Relaxed structures: Pm-3m CsPbBr3(100) on P42/mnm TiO2(100)

3 cells of CsPbBr3(100) on 8 of TiO2(100), with [010] along [001]; the film is strained by +4.0% and +0.6% in the plane and −0.5% along its normal. The learned potential PET-MAD placed the film on the substrate, for up to three pairs of terminations. DFT then relaxed up to 6 Å on each side of the interface, with the rest of the substrate held and the rest of the film rigid, and the same atoms of each slab alone.

The interface (36 Br, 12 Cs, 128 O, 12 Pb and 64 Ti atoms), relaxed in r2SCAN+rVV10:
252
Lattice="5.9148 0 0 0 18.3499 0 0 0 53.76" pbc="T T F"
O 2.956 1.715 6.843
O 5.913 1.715 6.843
O 2.956 6.302 6.843
O 5.913 6.302 6.843
O 2.956 10.89 6.843
O 5.913 10.89 6.843
O 2.956 15.477 6.843
O 5.913 15.477 6.843
Ti 1.475 2.211 7.818
Ti 4.433 2.211 7.818
Ti 1.475 6.798 7.818
Ti 4.433 6.798 7.818
Ti 1.475 11.386 7.818
Ti 4.433 11.386 7.818
Ti 1.475 15.973 7.818
Ti 4.433 15.973 7.818
O 0.003 3.413 8.6
O 2.96 3.413 8.6
O 0.003 8 8.6
O 2.96 8 8.6
O 0.003 12.588 8.6
O 2.96 12.588 8.6
O 0.003 17.175 8.6
O 2.96 17.175 8.6
O 1.48 1.005 9.187
O 4.437 1.005 9.187
O 1.48 5.592 9.187
O 4.437 5.592 9.187
O 1.48 10.18 9.187
O 4.437 10.18 9.187
O 1.48 14.767 9.187
O 4.437 14.767 9.187
Ti 2.948 4.555 10.06
Ti 5.905 4.555 10.06
Ti 2.948 9.142 10.06
Ti 5.905 9.142 10.06
Ti 2.948 13.73 10.06
Ti 5.905 13.73 10.06
Ti 2.948 18.317 10.06
Ti 5.905 18.317 10.06
O 1.478 3.74 10.955
O 4.436 3.74 10.955
O 1.478 8.327 10.955
O 4.436 8.327 10.955
O 1.478 12.915 10.955
O 4.436 12.915 10.955
O 1.478 17.502 10.955
O 4.436 17.502 10.955
O 0.001 1.45 11.469
O 2.958 1.45 11.469
O 0.001 6.037 11.469
O 2.958 6.037 11.469
O 0.001 10.625 11.469
O 2.958 10.625 11.469
O 0.001 15.212 11.469
O 2.958 15.212 11.469
Ti 1.479 2.294 12.373
Ti 4.436 2.294 12.373
Ti 1.479 6.881 12.373
Ti 4.436 6.881 12.373
Ti 1.479 11.469 12.373
Ti 4.436 11.469 12.373
Ti 1.479 16.056 12.373
Ti 4.436 16.056 12.373
O 0 3.192 13.271
O 2.957 3.192 13.271
O 0 7.779 13.271
O 2.957 7.779 13.271
O 0 12.367 13.271
O 2.957 12.367 13.271
O 0 16.954 13.271
O 2.957 16.954 13.271
O 1.479 0.898 13.769
O 4.436 0.898 13.769
O 1.479 5.485 13.769
O 4.436 5.485 13.769
O 1.479 10.073 13.769
O 4.436 10.073 13.769
O 1.479 14.66 13.769
O 4.436 14.66 13.769
Ti 0 0 14.667
Ti 2.957 0 14.667
Ti 0 4.588 14.667
Ti 2.957 4.588 14.667
Ti 0 9.175 14.667
Ti 2.957 9.175 14.667
Ti 0 13.762 14.667
Ti 2.957 13.762 14.667
O 1.479 3.689 15.565
O 4.436 3.689 15.565
O 1.479 8.277 15.565
O 4.436 8.277 15.565
O 1.479 12.864 15.565
O 4.436 12.864 15.565
O 1.479 17.452 15.565
O 4.436 17.452 15.565
O 0 1.396 16.063
O 2.957 1.396 16.063
O 0 5.983 16.063
O 2.957 5.983 16.063
O 0 10.571 16.063
O 2.957 10.571 16.063
O 0 15.158 16.063
O 2.957 15.158 16.063
Ti 1.479 2.294 16.961
Ti 4.436 2.294 16.961
Ti 1.479 6.881 16.961
Ti 4.436 6.881 16.961
Ti 1.479 11.469 16.961
Ti 4.436 11.469 16.961
Ti 1.479 16.056 16.961
Ti 4.436 16.056 16.961
O 0 3.192 17.859
O 2.957 3.192 17.859
O 0 7.779 17.859
O 2.957 7.779 17.859
O 0 12.367 17.859
O 2.957 12.367 17.859
O 0 16.954 17.859
O 2.957 16.954 17.859
O 1.479 0.898 18.357
O 4.436 0.898 18.357
O 1.479 5.485 18.357
O 4.436 5.485 18.357
O 1.479 10.073 18.357
O 4.436 10.073 18.357
O 1.479 14.66 18.357
O 4.436 14.66 18.357
Ti 0 0 19.255
Ti 2.957 0 19.255
Ti 0 4.588 19.255
Ti 2.957 4.588 19.255
Ti 0 9.175 19.255
Ti 2.957 9.175 19.255
Ti 0 13.762 19.255
Ti 2.957 13.762 19.255
O 1.474 8.313 20.127
O 4.441 8.313 20.126
O 1.476 3.734 20.173
O 4.439 3.733 20.173
O 1.473 12.89 20.154
O 4.442 12.891 20.154
O 1.476 17.498 20.154
O 4.439 17.498 20.154
O 0 6.034 20.629
O 2.959 6.025 20.637
O 2.957 1.442 20.691
O 0 1.451 20.685
O 0 10.584 20.701
O 2.958 10.571 20.707
O 0 15.202 20.674
O 2.957 15.184 20.686
Ti 1.469 6.874 21.514
Ti 4.46 6.883 21.522
Ti 1.473 2.269 21.577
Ti 4.441 2.27 21.577
Ti 1.465 11.416 21.604
Ti 4.454 11.419 21.608
Ti 1.463 16.024 21.579
Ti 4.452 16.024 21.579
O 2.958 7.896 22.332
O 0 7.896 22.41
O 2.957 12.454 22.382
O 2.957 17.052 22.379
O 0 3.296 22.505
O 2.957 3.281 22.478
O 0 12.458 22.47
O 0 17.068 22.465
O 1.475 5.689 22.946
O 4.439 5.688 22.946
O 1.468 1.095 23.017
O 4.446 1.095 23.017
O 1.468 14.851 23.031
O 4.447 14.851 23.03
O 1.479 10.238 23.076
O 4.436 10.238 23.077
Ti 2.957 9.031 23.733
Ti 2.957 13.682 23.712
Ti 2.957 18.277 23.705
Ti 0 4.565 23.826
Ti 2.957 4.578 23.75
Ti 0 9.041 23.936
Ti 0 13.68 23.932
Ti 0 18.283 23.915
O 1.53 8.323 24.693
O 4.384 8.323 24.693
O 1.541 13.062 24.727
O 4.373 13.063 24.728
O 1.54 17.71 24.745
O 4.374 17.709 24.745
O 1.504 4.261 24.867
O 4.41 4.262 24.867
Br 5.914 1.704 26.306
Br 0 10.486 26.345
Br 0.002 15.292 26.32
Cs 2.956 6.466 26.896
Cs 2.957 12.4 27.292
Cs 2.957 18.083 27.398
Pb 5.914 2.881 29.056
Br 5.913 6.189 29.077
Pb 5.914 9.279 29.157
Pb 5.914 15.251 29.247
Br 2.957 3.07 29.281
Br 2.957 9.258 29.373
Br 2.957 15.23 29.628
Br 5.914 12.275 29.716
Br 5.914 18.336 29.765
Cs 2.957 0.011 32.13
Br 5.914 3.069 32.13
Cs 2.957 6.128 32.13
Br 5.914 9.186 32.13
Cs 2.957 12.244 32.13
Br 5.914 15.303 32.13
Br 5.914 0.011 35.055
Br 2.957 3.069 35.055
Pb 5.914 3.069 35.055
Br 5.914 6.128 35.055
Br 2.957 9.186 35.055
Pb 5.914 9.186 35.055
Br 5.914 12.244 35.055
Br 2.957 15.303 35.055
Pb 5.914 15.303 35.055
Cs 2.957 0.011 37.979
Br 5.914 3.069 37.979
Cs 2.957 6.128 37.979
Br 5.914 9.186 37.979
Cs 2.957 12.244 37.979
Br 5.914 15.303 37.979
Br 5.914 0.011 40.904
Br 2.957 3.069 40.904
Pb 5.914 3.069 40.904
Br 5.914 6.128 40.904
Br 2.957 9.186 40.904
Pb 5.914 9.186 40.904
Br 5.914 12.244 40.904
Br 2.957 15.303 40.904
Pb 5.914 15.303 40.904
Cs 2.954 0.009 43.944
Br 5.906 3.069 43.894
Cs 2.954 6.126 43.944
Br 5.906 9.186 43.894
Cs 2.954 12.242 43.944
Br 5.906 15.303 43.894
Br 5.905 0.003 46.397
Br 2.946 3.056 46.361
Br 5.905 6.12 46.397
Br 2.946 9.173 46.361
Br 5.905 12.236 46.397
Br 2.946 15.289 46.361
Pb 5.901 3.041 46.692
Pb 5.901 9.158 46.692
Pb 5.901 15.274 46.692

The strained slab of Pm-3m CsPbBr3(100) alone (36 Br, 12 Cs and 12 Pb atoms), relaxed in r2SCAN+rVV10:
60
Lattice="5.9148 0 0 0 18.3499 0 0 0 33.6" pbc="T T F"
Br 5.904 2.847 6.579
Br 5.884 8.95 6.582
Br 5.91 15.052 6.58
Cs 3.005 0.297 7.292
Cs 2.966 6.421 7.29
Cs 2.99 12.547 7.284
Pb 0.011 3.131 9.454
Pb 0 9.245 9.457
Pb 0.013 15.361 9.456
Br 0.027 0.092 9.627
Br 2.969 3.261 9.575
Br 0.009 6.21 9.635
Br 2.96 9.376 9.579
Br 0.016 12.328 9.644
Br 2.971 15.508 9.564
Cs 2.959 0.048 12.487
Br 0.002 3.106 12.487
Cs 2.959 6.164 12.487
Br 0.002 9.223 12.487
Cs 2.959 12.281 12.487
Br 0.002 15.339 12.487
Br 0.002 0.048 15.412
Pb 0.002 3.106 15.412
Br 2.959 3.106 15.412
Br 0.002 6.164 15.412
Pb 0.002 9.223 15.412
Br 2.959 9.223 15.412
Br 0.002 12.281 15.412
Pb 0.002 15.339 15.412
Br 2.959 15.339 15.412
Cs 2.959 0.048 18.337
Br 0.002 3.106 18.337
Cs 2.959 6.164 18.337
Br 0.002 9.223 18.337
Cs 2.959 12.281 18.337
Br 0.002 15.339 18.337
Br 0.002 0.048 21.261
Pb 0.002 3.106 21.261
Br 2.959 3.106 21.261
Br 0.002 6.164 21.261
Pb 0.002 9.223 21.261
Br 2.959 9.223 21.261
Br 0.002 12.281 21.261
Pb 0.002 15.339 21.261
Br 2.959 15.339 21.261
Cs 2.957 0.046 24.302
Br 5.908 3.106 24.252
Cs 2.957 6.162 24.302
Br 5.908 9.223 24.252
Cs 2.957 12.279 24.302
Br 5.908 15.339 24.252
Br 2.948 3.093 26.719
Br 2.948 9.21 26.719
Br 2.948 15.326 26.719
Br 5.907 0.04 26.755
Br 5.907 6.156 26.755
Br 5.907 12.273 26.755
Pb 5.904 3.078 27.05
Pb 5.904 9.195 27.05
Pb 5.904 15.311 27.05

The interface (36 Br, 12 Cs, 128 O, 12 Pb and 64 Ti atoms), relaxed in r2SCAN+rVV10:
252
Lattice="5.9148 0 0 0 18.3499 0 0 0 53.76" pbc="T T F"
O 2.956 1.715 6.505
O 5.913 1.715 6.505
O 2.956 6.302 6.505
O 5.913 6.302 6.505
O 2.956 10.89 6.505
O 5.913 10.89 6.505
O 2.956 15.477 6.505
O 5.913 15.477 6.505
Ti 1.475 2.211 7.48
Ti 4.433 2.211 7.48
Ti 1.475 6.798 7.48
Ti 4.433 6.798 7.48
Ti 1.475 11.386 7.48
Ti 4.433 11.386 7.48
Ti 1.475 15.973 7.48
Ti 4.433 15.973 7.48
O 0.003 3.413 8.262
O 2.96 3.413 8.262
O 0.003 8 8.262
O 2.96 8 8.262
O 0.003 12.588 8.262
O 2.96 12.588 8.262
O 0.003 17.175 8.262
O 2.96 17.175 8.262
O 1.48 1.005 8.848
O 4.437 1.005 8.848
O 1.48 5.592 8.848
O 4.437 5.592 8.848
O 1.48 10.18 8.848
O 4.437 10.18 8.848
O 1.48 14.767 8.848
O 4.437 14.767 8.848
Ti 2.948 4.555 9.722
Ti 5.905 4.555 9.722
Ti 2.948 9.142 9.722
Ti 5.905 9.142 9.722
Ti 2.948 13.73 9.722
Ti 5.905 13.73 9.722
Ti 2.948 18.317 9.722
Ti 5.905 18.317 9.722
O 1.478 3.74 10.616
O 4.436 3.74 10.616
O 1.478 8.327 10.616
O 4.436 8.327 10.616
O 1.478 12.915 10.616
O 4.436 12.915 10.616
O 1.478 17.502 10.616
O 4.436 17.502 10.616
O 0.001 1.45 11.13
O 2.958 1.45 11.13
O 0.001 6.037 11.13
O 2.958 6.037 11.13
O 0.001 10.625 11.13
O 2.958 10.625 11.13
O 0.001 15.212 11.13
O 2.958 15.212 11.13
Ti 1.479 2.294 12.035
Ti 4.436 2.294 12.035
Ti 1.479 6.881 12.035
Ti 4.436 6.881 12.035
Ti 1.479 11.469 12.035
Ti 4.436 11.469 12.035
Ti 1.479 16.056 12.035
Ti 4.436 16.056 12.035
O 0 3.192 12.933
O 2.957 3.192 12.933
O 0 7.779 12.933
O 2.957 7.779 12.933
O 0 12.367 12.933
O 2.957 12.367 12.933
O 0 16.954 12.933
O 2.957 16.954 12.933
O 1.479 0.898 13.431
O 4.436 0.898 13.431
O 1.479 5.485 13.431
O 4.436 5.485 13.431
O 1.479 10.073 13.431
O 4.436 10.073 13.431
O 1.479 14.66 13.431
O 4.436 14.66 13.431
Ti 0 0 14.329
Ti 2.957 0 14.329
Ti 0 4.588 14.329
Ti 2.957 4.588 14.329
Ti 0 9.175 14.329
Ti 2.957 9.175 14.329
Ti 0 13.762 14.329
Ti 2.957 13.762 14.329
O 1.479 3.689 15.227
O 4.436 3.689 15.227
O 1.479 8.277 15.227
O 4.436 8.277 15.227
O 1.479 12.864 15.227
O 4.436 12.864 15.227
O 1.479 17.452 15.227
O 4.436 17.452 15.227
O 0 1.396 15.725
O 2.957 1.396 15.725
O 0 5.983 15.725
O 2.957 5.983 15.725
O 0 10.571 15.725
O 2.957 10.571 15.725
O 0 15.158 15.725
O 2.957 15.158 15.725
Ti 1.479 2.294 16.623
Ti 4.436 2.294 16.623
Ti 1.479 6.881 16.623
Ti 4.436 6.881 16.623
Ti 1.479 11.469 16.623
Ti 4.436 11.469 16.623
Ti 1.479 16.056 16.623
Ti 4.436 16.056 16.623
O 0 3.192 17.52
O 2.957 3.192 17.52
O 0 7.779 17.52
O 2.957 7.779 17.52
O 0 12.367 17.52
O 2.957 12.367 17.52
O 0 16.954 17.52
O 2.957 16.954 17.52
O 1.479 0.898 18.018
O 4.436 0.898 18.018
O 1.479 5.485 18.018
O 4.436 5.485 18.018
O 1.479 10.073 18.018
O 4.436 10.073 18.018
O 1.479 14.66 18.018
O 4.436 14.66 18.018
Ti 0 0 18.916
Ti 2.957 0 18.916
Ti 0 4.588 18.916
Ti 2.957 4.588 18.916
Ti 0 9.175 18.916
Ti 2.957 9.175 18.916
Ti 0 13.762 18.916
Ti 2.957 13.762 18.916
O 1.48 3.732 19.803
O 4.436 3.732 19.803
O 1.482 8.323 19.833
O 4.433 8.323 19.833
O 1.481 12.907 19.813
O 4.434 12.907 19.814
O 1.477 17.479 19.807
O 4.438 17.479 19.807
O 0.001 1.424 20.333
O 2.958 1.422 20.335
O 0.001 10.621 20.33
O 2.959 10.633 20.32
O 0 15.182 20.337
O 2.958 15.189 20.332
O 0.001 6.016 20.367
O 2.958 6.024 20.361
Ti 1.469 2.269 21.24
Ti 4.452 2.272 21.242
Ti 1.49 11.462 21.206
Ti 4.434 11.459 21.201
Ti 1.482 16.036 21.218
Ti 4.433 16.037 21.218
Ti 1.483 6.826 21.267
Ti 4.433 6.826 21.267
O 2.959 3.306 22.044
O 0.001 3.318 22.077
O 0.001 7.875 22.109
O 0.001 12.475 22.065
O 2.958 12.492 22.115
O 0 17.06 22.071
O 2.958 17.064 22.079
O 2.958 7.883 22.155
O 1.493 10.285 22.649
O 1.479 1.105 22.691
O 4.437 1.105 22.691
O 1.493 5.672 22.722
O 4.425 5.672 22.721
O 4.423 10.286 22.65
O 1.485 14.876 22.679
O 4.431 14.877 22.683
Ti 0.001 9.152 23.392
Ti 0 13.696 23.408
Ti 2.959 4.433 23.471
Ti 2.96 9.123 23.501
Ti 2.96 13.698 23.513
Ti 0.001 18.256 23.458
Ti 2.958 18.257 23.48
Ti 0.002 4.519 23.563
O 1.49 3.785 24.362
O 4.428 3.79 24.365
O 1.448 13.196 24.445
O 4.469 13.184 24.439
O 1.474 17.721 24.418
O 4.443 17.724 24.42
O 1.444 8.698 24.475
O 4.474 8.693 24.473
Br 0.013 5.965 26.059
Pb 0.028 2.582 26.828
Pb 0.044 14.779 26.756
Pb 0.033 8.846 26.899
Br 2.981 15.131 26.892
Br 2.979 2.508 27.262
Br 0.035 11.989 27.444
Br 2.977 9.13 27.541
Br 0.025 18.163 27.517
Br 0.022 3.434 29.519
Cs 2.98 5.756 29.502
Br 0.029 15.093 29.541
Br 0.02 7.986 29.602
Cs 2.985 17.943 29.628
Cs 2.994 12.164 29.669
Pb 0.033 2.705 32.474
Br 2.991 2.705 32.474
Br 0.033 5.763 32.474
Pb 0.033 8.822 32.474
Br 2.991 8.822 32.474
Br 0.033 11.88 32.474
Pb 0.033 14.938 32.474
Br 2.991 14.938 32.474
Br 0.033 17.997 32.474
Br 0.033 2.705 35.398
Cs 2.991 5.763 35.398
Br 0.033 8.822 35.398
Cs 2.991 11.88 35.398
Br 0.033 14.938 35.398
Cs 2.991 17.997 35.398
Pb 0.033 2.705 38.323
Br 2.991 2.705 38.323
Br 0.033 5.763 38.323
Pb 0.033 8.822 38.323
Br 2.991 8.822 38.323
Br 0.033 11.88 38.323
Pb 0.033 14.938 38.323
Br 2.991 14.938 38.323
Br 0.033 17.997 38.323
Br 0.033 2.705 41.247
Cs 2.991 5.763 41.247
Br 0.033 8.822 41.247
Cs 2.991 11.88 41.247
Br 0.033 14.938 41.247
Cs 2.991 17.997 41.247
Br 2.98 2.689 44.139
Br 0.019 5.758 44.144
Br 2.98 8.806 44.139
Br 0.019 11.874 44.144
Br 2.98 14.923 44.139
Br 0.019 17.991 44.144
Pb 0.019 2.705 44.312
Pb 0.019 8.822 44.312
Pb 0.019 14.938 44.312
Cs 2.986 5.761 46.5
Cs 2.986 11.877 46.5
Cs 2.986 17.994 46.5
Br 5.913 2.691 47.182
Br 5.913 8.808 47.182
Br 5.913 14.924 47.182

The strained slab of Pm-3m CsPbBr3(100) alone (36 Br, 12 Cs and 12 Pb atoms), relaxed in r2SCAN+rVV10:
60
Lattice="5.9148 0 0 0 18.3499 0 0 0 33.6" pbc="T T F"
Pb 0.028 2.861 6.606
Pb 0.029 8.968 6.59
Pb 0.033 15.081 6.594
Br 3.008 2.786 6.921
Br 2.993 8.867 6.907
Br 0.033 11.79 6.909
Br 2.991 14.995 6.913
Br 0.038 17.908 6.918
Br 0.033 5.679 6.993
Cs 2.996 11.962 9.334
Cs 3.003 18.094 9.31
Br 0.062 2.494 9.374
Cs 2.985 5.872 9.359
Br 0.04 8.698 9.371
Br 0.034 14.752 9.37
Pb 0.05 2.764 12.334
Br 3.007 2.764 12.334
Br 0.05 5.822 12.334
Pb 0.05 8.881 12.334
Br 3.007 8.881 12.334
Br 0.05 11.939 12.334
Pb 0.05 14.997 12.334
Br 3.007 14.997 12.334
Br 0.05 18.056 12.334
Br 0.05 2.764 15.259
Cs 3.007 5.822 15.259
Br 0.05 8.881 15.259
Cs 3.007 11.939 15.259
Br 0.05 14.997 15.259
Cs 3.007 18.056 15.259
Pb 0.05 2.764 18.183
Br 3.007 2.764 18.183
Br 0.05 5.822 18.183
Pb 0.05 8.881 18.183
Br 3.007 8.881 18.183
Br 0.05 11.939 18.183
Pb 0.05 14.997 18.183
Br 3.007 14.997 18.183
Br 0.05 18.056 18.183
Br 0.05 2.764 21.108
Cs 3.007 5.822 21.108
Br 0.05 8.881 21.108
Cs 3.007 11.939 21.108
Br 0.05 14.997 21.108
Cs 3.007 18.056 21.108
Br 2.996 2.748 23.999
Br 0.036 5.817 24.004
Br 2.996 8.865 23.999
Br 0.036 11.933 24.004
Br 2.996 14.982 23.999
Br 0.036 18.05 24.004
Pb 0.036 2.764 24.172
Pb 0.036 8.881 24.172
Pb 0.036 14.998 24.172
Cs 3.002 5.82 26.36
Cs 3.002 11.936 26.36
Cs 3.002 18.053 26.36
Br 0.015 2.75 27.043
Br 0.015 8.867 27.043
Br 0.015 14.984 27.043
